Relaxed crystal structures

Er2SnC (P63/mmc), relaxed in r2SCAN:
{"group": "P6_3/mmc", "cell": {"a": 3.581, "c": 15.524}, "sites": [["Er", "4f", "1/3", "2/3", 0.5846], ["Sn", "2c", "1/3", "2/3", 0.25], ["C", "2a", 0, 0, 0]]}

Er2SnC (Pmma), no spin, relaxed in r2SCAN:
{"group": "Pmma", "cell": {"a": 15.523, "b": 3.581, "c": 6.209}, "sites": [["Er", "4i", 0.5835, 0, 0.3329], ["Er", "4j", 0.5858, 0.5, 0.8336], ["Sn", "2e", 0.25, 0, 0.3497], ["Sn", "2f", 0.25, 0.5, 0.8156], ["C", "2a", 0, 0, 0], ["C", "2d", 0, 0.5, 0.5]]}
